Relaxed point defects in KSbP2Se6 (P21)

Each is one defect in a periodic cell, named by the atoms that it adds and removes. Nearby atoms may have rearranged, and its site needn't be the most stable one. Unless it was free, the lattice is the bulk crystal's, which may come from another functional.

One K vacancy (K5P12Sb6Se36, charge -1), relaxed in r2SCAN+rVV10:
59
Lattice="6.8861 7.9629 0.0232 6.655 0 10.0353 7.1172 -7.9629 -9.9889" pbc="T T T"
P 9.124 -3.937 -8.059
Se 6.506 -6.367 -7.551
Se 10.936 -3.285 -6.923
P 8.383 -5.634 -6.759
Se 12.835 -0.702 -5.212
Sb 9.19 -2.275 -5.12
Sb 11.747 1.729 -4.886
Sb 11.701 -6.248 -4.783
Se 8.104 -4.689 -4.73
Se 4.089 -3.217 -3.223
Se 10.972 -3.215 -3.183
P 5.627 -1.624 -3.213
P 12.523 -1.639 -3.192
Se 9.967 0.701 -3.039
Se 16.851 0.664 -2.993
Se 7.475 -2.378 -2.371
Se 14.371 -2.376 -2.345
Se 13.262 -6.391 -2.245
Se 6.321 1.614 -2.239
Se 13.241 1.611 -2.217
P 4.853 0.032 -1.885
P 11.761 0.045 -1.906
P 18.673 0.014 -1.869
Se 9.174 -4.659 -0.008
Se 16.053 -4.678 0.02
K 12.481 -4.07 0.009
K 8.2 -0.038 0.046
Se 9.169 3.264 -0.011
K 5.589 4.003 -0.019
K 12.435 3.961 0.008
Se 4.547 -0.718 0.061
Se 11.479 -0.73 0.062
Se 18.344 -0.729 0.089
K 15.093 -0.046 0.077
P 8.895 -3.92 1.967
P 8.901 4.037 1.951
Se 7.413 -2.361 2.302
Se 7.509 5.672 2.257
Se 14.301 -2.37 2.353
Se 6.281 1.621 2.401
Se 13.191 1.59 2.413
Se 10.699 -3.284 3.1
Se 10.728 4.633 3.091
Se 2.829 0.782 3.204
P 8.129 2.356 3.243
Se 9.68 0.782 3.259
Se 16.591 0.79 3.262
P 15.019 2.35 3.268
Se 5.676 -0.701 4.762
Se 12.578 -0.671 4.813
Sb 8.962 5.715 4.823
Sb 8.931 -2.258 4.94
Sb 11.421 1.724 5.256
Se 7.838 3.31 5.257
Se 14.708 3.292 5.289
Se 10.741 4.746 6.802
P 12.307 6.304 6.803
Se 9.694 0.687 7.02
Se 14.185 5.623 7.633

One Sb vacancy (K6P12Sb5Se36, charge +1), loosely relaxed in r2SCAN+rVV10:
59
Lattice="6.8861 7.9629 0.0232 6.655 0 10.0353 7.1172 -7.9629 -9.9889" pbc="T T T"
Se 6.687 -6.117 -7.822
P 9.373 -3.728 -7.335
Se 9.868 -7.238 -6.695
P 8.412 -5.622 -6.659
Se 11.449 -3.56 -6.285
Se 7.936 -2.561 -6.061
Se 13.023 -0.368 -5.441
Sb 11.545 1.849 -4.916
Se 7.93 -4.514 -4.645
Se 10.916 -3.014 -4.008
P 12.585 -1.458 -3.562
Se 3.977 -3.234 -3.248
P 5.542 -1.673 -3.213
Se 9.913 0.674 -3.168
Se 16.876 0.653 -2.99
Se 14.326 -2.307 -2.589
Se 7.356 -2.444 -2.36
Se 13.327 -6.435 -2.307
Se 6.316 1.575 -2.3
Se 13.182 1.664 -2.29
P 11.741 0.059 -2.089
P 4.83 0.019 -1.917
P 18.687 0.027 -1.847
K 12.493 -3.976 -0.172
Se 11.488 -0.844 -0.173
Se 9.205 -4.689 -0.139
K 1.327 -0.111 0.011
K 8.223 -0.094 -0.028
K 15.1 -0.067 0.021
Se 9.126 3.196 -0.035
K 5.61 3.864 -0.034
K 12.364 3.935 0.003
Se 4.584 -0.701 0.071
Se 18.467 -0.592 0.164
Se 16.134 -3.466 0.611
P 8.89 -3.962 1.836
P 8.874 3.924 1.943
Se 7.423 -2.389 2.19
Se 13.168 1.527 2.315
Se 7.426 5.523 2.291
Se 6.252 1.477 2.397
Se 10.693 -3.311 2.996
P 14.992 2.311 3.145
Se 10.709 4.523 3.056
Se 9.678 0.703 3.244
Se 16.565 0.762 3.201
P 8.111 2.239 3.221
Sb 8.92 -2.289 4.768
Se 5.616 -0.965 4.778
Se 12.369 -0.678 4.809
Sb 8.981 5.6 4.87
Sb 4.731 1.508 5.147
Sb 11.372 1.749 5.249
Se 7.802 3.217 5.221
Se 14.681 3.265 5.163
Se 10.62 4.72 6.95
P 12.253 6.223 6.886
Se 9.659 0.702 7.027
Se 14.115 5.48 7.667

One Sb vacancy (K6P12Sb5Se36, charge +3), loosely relaxed in r2SCAN+rVV10:
59
Lattice="6.8861 7.9629 0.0232 6.655 0 10.0353 7.1172 -7.9629 -9.9889" pbc="T T T"
Se 6.86 -5.942 -7.956
P 9.706 -3.494 -7.191
P 8.586 -5.497 -6.785
Se 8.212 -2.175 -6.205
Se 11.597 -3.705 -5.862
Se 13.047 -0.3 -5.479
Sb 11.611 1.98 -4.978
Se 7.747 -3.901 -4.571
Se 10.851 -2.784 -3.834
P 12.613 -1.325 -3.571
P 5.343 -1.759 -3.358
Se 3.818 -3.295 -3.246
Se 9.974 0.877 -3.195
Se 16.756 0.489 -3.005
Se 7.328 -2.515 -2.629
Se 14.303 -2.259 -2.593
Se 6.482 1.375 -2.514
Se 13.283 1.824 -2.399
P 11.819 0.235 -2.157
Se 13.231 -6.672 -2.037
P 4.89 -0.021 -2.018
P 18.546 -0.176 -1.921
K 12.276 -3.895 -0.347
Se 9.039 -4.588 -0.171
Se 11.565 -0.64 -0.227
K 5.695 3.41 -0.068
Se 4.762 -0.733 -0.013
K 1.462 -0.422 0.014
K 8.303 -0.145 -0.029
K 14.979 0.089 -0.028
Se 9.069 3.128 0.037
K 12.292 3.859 0.009
Se 18.404 -0.691 0.243
Se 16.817 -2.767 0.791
P 8.779 -3.925 1.83
P 8.821 3.835 2.024
Se 7.309 -2.346 2.221
Se 13.12 1.497 2.374
Se 7.385 5.432 2.395
Se 6.19 1.385 2.567
Se 10.58 -3.222 2.961
Se 16.605 0.884 3.137
Se 10.668 4.386 3.134
Se 9.635 0.621 3.244
Se 2.863 0.775 3.167
P 14.951 2.342 3.159
P 8.08 2.169 3.34
Sb 8.756 -2.229 4.683
Se 12.276 -0.863 4.67
Se 5.504 -1.217 4.852
Sb 8.951 5.503 4.938
Sb 4.718 1.329 5.101
Sb 11.452 1.679 5.11
Se 14.592 3.298 5.153
Se 7.751 3.117 5.34
Se 9.717 0.736 7.025
Se 10.532 4.502 7.04
P 12.173 5.976 6.966
Se 14.026 5.295 7.773

One Sb vacancy (K6P12Sb5Se36, charge -1), relaxed in r2SCAN+rVV10:
59
Lattice="6.8861 7.9629 0.0232 6.655 0 10.0353 7.1172 -7.9629 -9.9889" pbc="T T T"
Se 9.713 -4.519 -9.644
P 9.133 -3.816 -7.702
Se 6.56 -6.245 -7.63
Se 9.851 -7.187 -6.722
P 8.317 -5.554 -6.548
Se 11.128 -3.473 -6.505
Se 12.983 -0.44 -5.375
Sb 11.638 -6.329 -4.885
Sb 11.784 1.891 -4.817
Se 7.963 -4.725 -4.606
Se 10.58 -2.96 -4.201
P 12.395 -1.588 -3.561
Se 4.062 -3.196 -3.217
P 5.682 -1.67 -3.135
Se 9.893 0.78 -3.135
Se 16.826 0.67 -2.961
Se 14.134 -2.467 -2.573
Se 13.236 -6.348 -2.206
Se 7.415 -2.465 -2.167
Se 13.166 1.502 -2.244
Se 6.293 1.605 -2.195
P 11.629 -0.034 -2.051
P 4.843 0.003 -1.88
P 18.657 0.049 -1.846
Se 11.383 -0.903 -0.117
Se 9.245 -4.676 -0.034
K 15.098 -0.123 0.027
K 8.202 -0.035 0.012
Se 9.191 3.261 -0.005
K 5.748 3.99 -0.008
K 12.6 -3.984 0.067
Se 4.522 -0.739 0.089
Se 18.399 -0.698 0.132
K 1.321 0.075 0.069
K 12.425 3.872 0.056
P 8.917 -3.917 1.93
P 8.928 3.99 1.978
Se 7.429 -2.359 2.247
Se 7.466 5.576 2.311
Se 14.385 -2.24 2.446
Se 6.318 1.545 2.395
Se 13.222 1.563 2.419
Se 10.727 -3.241 3.067
Se 10.734 4.616 3.115
Se 9.75 0.731 3.206
P 8.172 2.28 3.239
P 15.076 2.336 3.239
Se 16.64 0.825 3.296
Se 5.662 -0.78 4.79
Sb 8.963 -2.255 4.873
Se 12.704 -0.709 4.9
Sb 8.954 5.644 4.926
Sb 11.507 1.644 5.207
Se 7.828 3.228 5.241
Se 14.705 3.314 5.239
Se 10.707 4.734 6.895
P 12.267 6.308 6.854
Se 9.714 0.647 6.976
Se 14.143 5.594 7.664

One Sb vacancy (K6P12Sb5Se36, charge -3), loosely relaxed in r2SCAN+rVV10:
59
Lattice="6.8861 7.9629 0.0232 6.655 0 10.0353 7.1172 -7.9629 -9.9889" pbc="T T T"
P 9.119 -3.981 -7.981
Se 6.428 -6.418 -7.651
Se 10.958 -3.545 -6.89
Se 9.848 -7.234 -6.778
P 8.244 -5.639 -6.735
Se 12.866 -0.713 -5.189
Sb 11.54 -6.015 -5.085
Se 7.892 -4.839 -4.757
Sb 12.096 1.784 -4.732
Se 4.1 -3.196 -3.225
Se 10.989 -3.226 -3.157
P 12.499 -1.731 -3.189
P 5.692 -1.644 -3.159
Se 16.847 0.826 -3.069
Se 10.006 0.693 -3.028
Se 14.482 -2.318 -2.402
Se 13.305 -6.354 -2.259
Se 7.435 -2.44 -2.231
Se 6.304 1.64 -2.16
Se 13.245 1.563 -2.148
P 18.66 0.118 -1.978
P 4.852 0.037 -1.908
P 11.735 -0.024 -1.9
K 12.543 -4.017 -0.099
Se 9.227 -4.681 0.024
Se 18.328 -0.685 -0.017
K 1.228 -0.027 0.016
K 8.305 -0.038 -0.024
Se 9.171 3.326 -0.019
Se 16.01 -4.805 0.055
Se 11.53 -0.756 0.102
Se 4.501 -0.718 0.055
K 12.409 3.95 0.079
K 5.408 3.997 0.066
K 15.11 -0.054 0.179
P 8.928 -3.942 1.996
P 8.901 4.081 1.96
Se 14.296 -2.43 2.231
Se 7.455 -2.358 2.281
Se 6.372 1.559 2.321
Se 7.389 5.604 2.276
Se 13.187 1.649 2.479
Se 10.733 -3.267 3.121
Se 10.694 4.721 3.087
Se 9.741 0.808 3.214
P 8.161 2.367 3.222
P 15.095 2.312 3.314
Se 16.574 0.759 3.362
Se 5.702 -0.641 4.723
Sb 8.947 -2.264 4.913
Se 12.729 -0.69 4.866
Sb 8.88 5.754 4.997
Sb 11.542 1.675 5.152
Se 7.806 3.291 5.238
Se 14.718 3.316 5.31
P 12.276 6.394 6.721
Se 10.739 4.792 6.79
Se 9.729 0.672 6.943
Se 14.083 5.601 7.647

One Sb vacancy (K6P12Sb5Se36, charge -5), relaxed in r2SCAN+rVV10:
59
Lattice="6.8861 7.9629 0.0232 6.655 0 10.0353 7.1172 -7.9629 -9.9889" pbc="T T T"
P 9.086 -3.944 -8.05
Se 6.412 -6.299 -7.628
Se 11.052 -3.395 -7.142
P 8.338 -5.667 -6.772
Se 12.953 -0.546 -5.19
Sb 11.092 -5.237 -5.094
Sb 12.259 2.057 -4.813
Se 7.946 -4.867 -4.747
Se 4.062 -3.195 -3.275
Se 10.907 -3.045 -3.286
P 5.658 -1.702 -3.165
P 12.5 -1.563 -3.241
Se 16.894 0.649 -2.985
Se 9.812 0.677 -2.855
Se 14.401 -2.306 -2.381
Se 7.401 -2.483 -2.212
Se 6.355 1.576 -2.17
Se 13.152 1.683 -2.166
Se 13.335 -6.481 -2.001
P 4.868 0.01 -1.929
P 18.663 0.001 -1.887
P 11.637 0.086 -1.928
K 12.483 -3.974 -0.125
Se 15.997 -4.799 0.01
Se 9.219 -4.663 -0.025
K 8.378 -0.098 -0.017
Se 9.238 3.264 0.048
K 5.505 3.844 0.036
Se 18.317 -0.929 0.055
Se 4.509 -0.708 0.055
Se 11.637 -0.712 0.077
K 15.16 -0.001 0.06
K 12.385 4.003 0.063
K 1.225 -0.113 0.175
P 8.962 -3.961 1.974
P 8.936 4.025 2.029
Se 7.449 -2.38 2.244
Se 14.266 -2.401 2.165
Se 6.472 1.451 2.282
Se 7.368 5.491 2.327
Se 13.134 1.669 2.41
Se 10.699 -3.21 3.105
Se 10.731 4.708 3.128
Se 16.518 0.733 3.231
Se 2.815 0.789 3.167
P 8.174 2.298 3.249
P 15.072 2.274 3.233
Se 9.753 0.729 3.253
Sb 8.615 -2.193 4.839
Se 5.866 -0.825 4.828
Se 12.727 -0.733 4.864
Sb 11.552 1.641 5.126
Sb 8.927 5.69 5.13
Se 14.697 3.273 5.249
Se 7.864 3.196 5.287
Se 10.783 4.694 6.837
P 12.359 6.306 6.808
Se 9.741 0.692 6.96
Se 14.156 5.484 7.743

One Sb vacancy (K6P12Sb5Se36, charge -2, atomic moments summing to 0.6 μB), loosely relaxed in r2SCAN+rVV10:
59
Lattice="6.8861 7.9629 0.0232 6.655 0 10.0353 7.1172 -7.9629 -9.9889" pbc="T T T"
P 9.115 -3.972 -7.901
Se 6.487 -6.4 -7.651
Se 11.003 -3.511 -6.825
P 8.289 -5.665 -6.683
Se 12.966 -0.539 -5.217
Sb 11.591 -6.2 -4.977
Se 7.98 -4.853 -4.708
Sb 12.009 1.879 -4.685
Se 10.893 -3.063 -3.716
P 12.507 -1.656 -3.314
Se 4.039 -3.189 -3.211
P 5.657 -1.664 -3.142
Se 9.996 0.744 -3.046
Se 16.817 0.741 -3.036
Se 14.36 -2.384 -2.396
Se 13.237 -6.344 -2.27
Se 7.391 -2.471 -2.201
Se 6.312 1.62 -2.194
Se 13.227 1.554 -2.111
P 4.841 0.034 -1.899
P 11.717 -0.03 -1.924
P 18.638 0.072 -1.929
Se 9.207 -4.666 -0.017
K 12.527 -4.04 -0.03
Se 11.446 -0.851 0.031
Se 18.358 -0.7 0.045
K 1.255 0.003 0.007
K 8.244 -0.035 -0.018
Se 9.153 3.313 -0.009
K 5.548 3.989 0.024
Se 16.133 -4.722 0.137
Se 4.504 -0.695 0.075
K 12.39 3.944 0.094
K 15.114 -0.096 0.174
P 8.913 -3.919 1.958
P 8.888 4.06 1.969
Se 14.311 -2.425 2.309
Se 7.436 -2.346 2.26
Se 7.397 5.609 2.303
Se 6.343 1.572 2.364
Se 13.225 1.612 2.463
Se 10.723 -3.229 3.078
Se 10.691 4.709 3.096
Se 2.751 0.698 3.196
Se 9.74 0.801 3.209
P 8.159 2.351 3.243
P 15.109 2.335 3.29
Se 16.648 0.826 3.359
Se 5.693 -0.706 4.755
Sb 8.961 -2.232 4.881
Se 12.73 -0.718 4.886
Sb 8.92 5.736 4.944
Sb 11.537 1.652 5.173
Se 7.818 3.296 5.249
Se 14.712 3.35 5.269
Se 10.727 4.758 6.816
P 12.271 6.343 6.784
Se 9.719 0.686 6.961
Se 14.104 5.597 7.668

One Sb vacancy (K6P12Sb5Se36, charge -4, atomic moments summing to 0.5 μB), loosely relaxed in r2SCAN+rVV10:
59
Lattice="6.8861 7.9629 0.0232 6.655 0 10.0353 7.1172 -7.9629 -9.9889" pbc="T T T"
P 9.082 -3.969 -8.047
Se 6.383 -6.365 -7.669
Se 10.977 -3.468 -7.017
Se 9.873 -7.159 -6.762
P 8.238 -5.648 -6.791
Se 12.895 -0.623 -5.202
Sb 11.13 -5.436 -5.022
Se 7.858 -4.785 -4.812
Sb 12.126 1.906 -4.757
Se 4.044 -3.172 -3.266
Se 10.91 -3.059 -3.192
P 5.66 -1.692 -3.168
P 12.511 -1.628 -3.216
Se 16.855 0.687 -2.967
Se 9.981 0.754 -2.996
Se 14.425 -2.335 -2.39
Se 7.429 -2.454 -2.238
Se 6.341 1.589 -2.178
Se 13.251 1.641 -2.163
Se 13.31 -6.441 -2.085
P 4.864 0.01 -1.919
P 18.67 0.017 -1.927
P 11.737 0.063 -1.914
K 12.491 -3.977 -0.12
K 8.348 -0.049 -0.06
Se 16.011 -4.815 0.014
Se 9.234 -4.66 -0.006
Se 18.335 -0.875 0.024
Se 9.225 3.285 0.03
Se 4.514 -0.709 0.059
Se 11.579 -0.696 0.087
K 1.23 -0.103 0.123
K 15.192 -0.001 0.093
K 5.488 3.874 0.07
K 12.404 3.971 0.058
P 8.965 -3.933 1.977
P 8.927 4.027 2.013
Se 7.458 -2.355 2.236
Se 14.314 -2.375 2.158
Se 6.441 1.461 2.296
Se 7.39 5.523 2.319
Se 13.206 1.621 2.406
Se 10.706 -3.203 3.122
Se 10.728 4.677 3.136
Se 9.777 0.755 3.233
P 8.17 2.297 3.235
P 15.083 2.324 3.27
Se 16.573 0.784 3.358
Sb 8.671 -2.168 4.83
Se 5.819 -0.823 4.789
Se 12.754 -0.72 4.873
Sb 8.956 5.658 5.088
Sb 11.557 1.643 5.152
Se 7.806 3.215 5.259
Se 14.683 3.32 5.266
Se 10.776 4.696 6.849
P 12.343 6.312 6.767
Se 9.743 0.679 6.947
Se 14.143 5.51 7.716

One P vacancy (K6P11Sb6Se36, charge +1), loosely relaxed in r2SCAN+rVV10:
59
Lattice="6.8861 7.9629 0.0232 6.655 0 10.0353 7.1172 -7.9629 -9.9889" pbc="T T T"
P 9.066 -4.039 -8.072
Se 10.898 -3.441 -6.958
Se 9.916 -7.243 -6.683
Se 8.124 -5.738 -6.675
Sb 9.255 -2.167 -5.273
Se 12.712 -0.572 -5.263
Sb 11.725 -6.258 -4.781
Sb 11.588 1.851 -4.665
Se 7.889 -4.332 -4.517
Se 3.978 -3.214 -3.26
Se 10.974 -3.146 -3.289
P 5.585 -1.708 -3.313
P 12.511 -1.57 -3.27
Se 9.897 0.747 -2.957
Se 16.855 0.698 -2.951
Se 7.439 -2.547 -2.468
Se 14.358 -2.281 -2.404
Se 6.396 1.545 -2.326
Se 13.289 -6.433 -2.229
Se 13.203 1.643 -2.244
P 4.925 -0.015 -1.971
P 11.75 0.047 -1.896
P 18.665 0.002 -1.853
Se 9.104 -4.651 -0.071
K 12.381 -4.03 -0.134
K 5.522 3.882 -0.067
Se 15.979 -4.847 0.024
Se 4.683 -0.761 0.008
K 1.386 -0.229 0.022
Se 9.068 3.321 -0.001
K 12.351 3.905 0.028
Se 11.484 -0.738 0.056
Se 18.433 -0.731 0.134
K 8.196 -0.019 0.092
K 15.134 -0.031 0.089
P 8.845 -3.915 1.906
P 8.828 4.019 1.993
Se 7.356 -2.359 2.278
Se 14.274 -2.449 2.274
Se 13.156 1.578 2.408
Se 7.329 5.559 2.387
Se 6.249 1.589 2.453
Se 10.661 -3.242 3.012
Se 10.66 4.666 3.079
Se 9.672 0.761 3.224
Se 16.628 0.873 3.249
P 15.001 2.358 3.228
P 8.105 2.323 3.286
Se 12.575 -0.742 4.732
Sb 8.858 -2.232 4.797
Se 5.626 -0.735 4.77
Sb 8.917 5.682 4.903
Sb 11.472 1.692 5.143
Se 14.669 3.313 5.236
Se 7.851 3.243 5.311
Se 10.701 4.709 6.825
P 12.254 6.277 6.818
Se 9.757 0.651 6.973
Se 14.123 5.536 7.617

One P vacancy (K6P11Sb6Se36, charge +3), relaxed in r2SCAN+rVV10:
59
Lattice="6.8861 7.9629 0.0232 6.655 0 10.0353 7.1172 -7.9629 -9.9889" pbc="T T T"
Se 9.267 -4.045 -8.421
Se 6.728 -6.387 -7.855
Se 10.627 -2.592 -7.151
P 8.483 -5.596 -6.906
Se 12.734 -0.713 -5.229
Sb 11.826 -6.305 -4.86
Se 7.989 -4.633 -4.924
Sb 11.858 1.799 -4.613
Sb 8.984 -2.165 -4.333
P 5.523 -1.751 -3.275
Se 4.004 -3.345 -3.222
P 12.542 -1.657 -3.211
Se 11.044 -3.311 -3.107
Se 16.905 0.656 -3.078
Se 9.931 0.715 -3.035
Se 14.388 -2.374 -2.382
Se 13.31 -6.441 -2.254
Se 6.335 1.482 -2.325
Se 13.173 1.616 -2.265
Se 7.358 -2.553 -2.232
P 4.852 -0.064 -1.943
P 11.722 -0.025 -1.882
P 18.69 -0.019 -1.929
K 15.263 0.111 -0.299
Se 9.099 -4.512 -0.154
K 5.49 3.827 -0.073
K 12.423 -4.017 0.016
Se 4.619 -0.804 0.029
Se 18.421 -0.811 0.033
K 1.334 -0.356 -0.019
Se 9.021 3.26 -0.041
Se 11.474 -0.709 0.096
K 8.151 -0.025 0.104
K 12.265 3.811 0.131
P 8.84 -3.846 1.846
P 8.816 3.942 1.961
Se 7.341 -2.351 2.315
Se 13.314 1.332 2.299
Se 6.222 1.565 2.447
Se 7.319 5.483 2.374
Se 15.531 -0.887 2.727
Se 16.891 1.094 2.852
Se 10.659 -3.364 3.026
Se 10.658 4.592 3.041
P 15.002 2.392 3.108
Se 9.659 0.668 3.23
Se 2.843 0.753 3.25
P 8.116 2.248 3.261
Se 5.659 -0.788 4.713
Se 12.569 -0.843 4.778
Sb 8.921 5.621 4.828
Sb 8.827 -2.323 4.871
Sb 11.412 1.629 5.215
Se 14.671 3.169 5.163
Se 7.896 3.179 5.288
Se 10.701 4.657 6.787
P 12.256 6.227 6.754
Se 9.693 0.587 6.964
Se 14.133 5.448 7.536

One P vacancy (K6P11Sb6Se36, charge -1), relaxed in r2SCAN+rVV10:
59
Lattice="6.8861 7.9629 0.0232 6.655 0 10.0353 7.1172 -7.9629 -9.9889" pbc="T T T"
P 8.855 -3.914 -8.129
Se 7.502 -5.36 -7.046
Se 10.704 -3.65 -6.884
Sb 9.122 -2.183 -5.304
Se 12.713 -0.559 -5.247
Se 7.545 -4.278 -4.879
Sb 11.572 1.855 -4.676
Se 10.943 -3.157 -3.323
P 12.479 -1.593 -3.251
Se 4.04 -3.196 -3.181
P 5.623 -1.658 -3.234
Se 16.9 0.451 -3.038
Se 9.869 0.76 -2.978
Se 7.473 -2.425 -2.397
Se 14.294 -2.311 -2.37
Se 6.358 1.59 -2.263
Se 13.159 1.679 -2.234
Se 13.239 -6.407 -2.069
P 4.881 0.029 -1.941
P 11.719 0.063 -1.91
P 18.724 -0.045 -1.818
Se 9.184 -4.545 -0.051
K 15.225 0.152 -0.126
Se 15.86 -4.715 -0.032
K 12.435 -3.931 -0.025
Se 4.572 -0.67 0.049
K 8.174 -0.074 0.032
Se 9.18 3.155 0.038
K 5.43 3.839 0.036
K 12.405 4.021 0.046
Se 11.456 -0.681 0.058
Se 18.373 -0.81 0.162
K 1.284 -0.069 0.151
P 8.918 -3.866 1.946
P 8.912 3.852 2.028
Se 14.464 -2.002 2.131
Se 7.44 -2.309 2.316
Se 7.445 5.468 2.348
Se 6.305 1.459 2.409
Se 13.226 1.601 2.362
Se 10.731 -3.234 3.075
Se 10.745 4.486 3.118
Se 9.717 0.683 3.246
Se 16.658 0.908 3.24
P 15.037 2.4 3.229
Se 2.893 0.184 3.267
P 8.108 2.23 3.367
Sb 9.064 5.944 4.687
Se 12.572 -0.725 4.791
Sb 8.938 -2.209 4.877
Se 6.01 -0.85 4.947
Sb 4.498 1.369 4.892
Sb 11.411 1.719 5.165
Se 7.864 3.142 5.306
Se 14.696 3.332 5.252
Se 10.786 4.711 6.807
P 12.394 6.194 6.941
Se 9.713 0.691 6.991
Se 14.216 5.437 7.84

One P vacancy (K6P11Sb6Se36, charge -3), loosely relaxed in r2SCAN+rVV10:
59
Lattice="6.8861 7.9629 0.0232 6.655 0 10.0353 7.1172 -7.9629 -9.9889" pbc="T T T"
Se 6.429 -6.438 -7.443
P 8.425 -5.567 -6.915
Se 11.295 -3.816 -6.676
Sb 9.357 -2.6 -5.577
Se 12.658 -0.796 -5.268
Sb 11.593 -6.1 -5.133
Sb 11.855 1.692 -4.931
Se 8.098 -4.803 -4.765
Se 4.081 -3.161 -3.256
P 12.435 -1.755 -3.21
P 5.662 -1.617 -3.182
Se 10.918 -3.276 -2.998
Se 9.974 0.707 -3.009
Se 16.909 0.743 -2.96
Se 14.385 -2.371 -2.429
Se 7.427 -2.39 -2.265
Se 13.296 1.534 -2.253
Se 13.369 -6.358 -2.19
Se 6.273 1.684 -2.176
P 11.77 0 -1.945
P 4.836 0.07 -1.939
P 18.739 0.1 -1.898
Se 9.153 -4.684 0.016
Se 4.486 -0.665 0.033
K 15.17 -0.15 0.04
K 8.292 -0.018 -0.042
Se 9.203 3.27 0.011
K 12.435 3.922 -0.014
K 12.433 -4.096 0.054
Se 11.545 -0.73 0.061
Se 18.449 -0.656 0.087
K 1.261 0.143 0.134
K 5.215 3.998 0.132
Se 15.671 -3.742 0.346
P 8.889 -3.884 1.968
P 8.923 4.045 1.978
Se 14.612 -2.571 2.109
Se 7.409 -2.317 2.247
Se 7.444 5.607 2.262
Se 6.343 1.543 2.365
Se 13.175 1.631 2.422
Se 10.675 -3.233 3.121
Se 10.715 4.675 3.124
Se 9.713 0.778 3.22
Se 16.541 0.833 3.285
P 8.149 2.36 3.26
P 15.012 2.398 3.283
Se 2.714 0.517 3.364
Se 5.783 -0.814 4.811
Se 12.676 -0.654 4.846
Sb 8.842 -2.216 4.952
Sb 8.901 5.79 4.967
Sb 11.474 1.732 5.125
Se 7.808 3.28 5.252
Se 14.667 3.328 5.306
P 12.319 6.33 6.828
Se 9.702 0.7 6.924
Se 10.714 4.784 6.86
Se 14.141 5.54 7.743

One P vacancy (K6P11Sb6Se36, charge -5), loosely relaxed in r2SCAN+rVV10:
59
Lattice="6.8861 7.9629 0.0232 6.655 0 10.0353 7.1172 -7.9629 -9.9889" pbc="T T T"
Se 6.367 -6.163 -7.761
P 8.373 -4.879 -7.75
Se 11.196 -3.709 -6.692
Sb 9.334 -2.509 -5.367
Sb 12.148 1.868 -5.253
Se 12.885 -0.697 -5.186
Sb 10.884 -5.904 -5.008
Se 8.556 -4.838 -4.426
Se 4.103 -3.122 -3.258
P 5.612 -1.553 -3.194
P 12.563 -1.553 -3.063
Se 10.967 -3.015 -2.964
Se 16.725 0.281 -2.894
Se 10.103 0.924 -2.941
Se 14.382 -2.393 -2.283
Se 7.436 -2.243 -2.316
Se 13.122 -6.477 -2.054
Se 6.272 1.708 -2.148
Se 13.471 1.662 -2.126
P 18.647 -0.145 -1.885
P 4.815 0.109 -1.916
P 11.866 0.234 -1.882
K 8.364 0.034 -0.103
K 12.495 4.03 -0.084
Se 9.192 -4.669 0.008
K 12.394 -3.888 -0.05
Se 9.294 3.236 0.014
Se 15.581 -4.922 0.144
Se 18.339 -0.998 0.095
Se 4.469 -0.634 0.057
Se 11.579 -0.582 0.112
K 1.142 -0.124 0.097
K 5.033 3.737 0.141
K 15.108 -0.243 0.207
P 8.983 -3.869 1.97
P 8.973 3.902 2.013
Se 7.485 -2.284 2.193
Se 6.41 1.436 2.258
Se 13.266 1.63 2.334
Se 7.494 5.506 2.295
Se 14.222 -2.706 2.607
Se 10.715 -3.209 3.136
Se 10.778 4.628 3.098
Se 2.795 0.361 3.202
Se 9.735 0.729 3.28
Se 16.597 0.873 3.341
P 8.106 2.263 3.305
P 15.041 2.435 3.261
Sb 9.056 6.149 4.638
Sb 8.595 -2.1 4.929
Se 5.909 -0.942 4.887
Se 12.628 -0.547 4.863
Sb 11.367 1.828 5.211
Se 7.819 3.169 5.234
Se 14.644 3.348 5.273
Se 10.741 4.668 6.812
P 12.363 6.14 6.862
Se 9.655 0.828 7.016
Se 14.245 5.451 7.766

One P vacancy (K6P11Sb6Se36, charge +2, atomic moments summing to 0.6 μB), relaxed in r2SCAN+rVV10:
59
Lattice="6.8861 7.9629 0.0232 6.655 0 10.0353 7.1172 -7.9629 -9.9889" pbc="T T T"
Se 9.41 -4.389 -8.619
Se 6.656 -6.437 -7.842
Se 10.48 -2.726 -7.382
P 8.477 -5.705 -6.968
Se 12.761 -0.694 -5.251
Se 8.063 -4.587 -5.039
Sb 11.747 -6.327 -4.857
Sb 11.816 1.806 -4.744
Sb 9.002 -2.077 -4.474
P 5.53 -1.724 -3.27
Se 4.006 -3.292 -3.228
P 12.547 -1.614 -3.222
Se 11.048 -3.251 -3.136
Se 9.977 0.765 -3.052
Se 16.863 0.659 -3.045
Se 14.408 -2.327 -2.383
Se 13.266 -6.412 -2.254
Se 7.417 -2.526 -2.331
Se 6.376 1.502 -2.319
Se 13.234 1.667 -2.315
P 4.882 -0.034 -1.927
P 18.658 0.004 -1.897
P 11.788 0.057 -1.913
K 15.231 0.18 -0.192
Se 9.173 -4.506 -0.103
K 5.557 3.822 -0.075
Se 4.637 -0.778 0.047
K 1.322 -0.359 -0.022
Se 9.049 3.26 -0.014
K 12.501 -3.923 0.071
Se 18.382 -0.792 0.058
Se 11.536 -0.635 0.07
K 8.224 -0.059 0.08
K 12.302 3.825 0.113
P 8.885 -3.876 1.903
P 8.807 3.942 1.986
Se 7.353 -2.369 2.318
Se 13.291 1.441 2.356
Se 6.235 1.523 2.437
Se 7.298 5.472 2.38
Se 15.186 -1.352 2.627
Se 10.673 -3.208 3.048
Se 16.838 0.996 3.056
Se 10.637 4.583 3.076
P 15.067 2.349 3.183
Se 2.771 0.596 3.324
Se 9.667 0.682 3.254
P 8.101 2.241 3.277
Sb 8.812 -2.26 4.819
Se 5.629 -0.798 4.757
Se 12.593 -0.778 4.792
Sb 8.882 5.606 4.891
Sb 11.441 1.673 5.212
Se 14.714 3.225 5.211
Se 7.846 3.163 5.305
Se 10.667 4.674 6.842
P 12.236 6.238 6.809
Se 9.726 0.647 7.001
Se 14.101 5.466 7.594
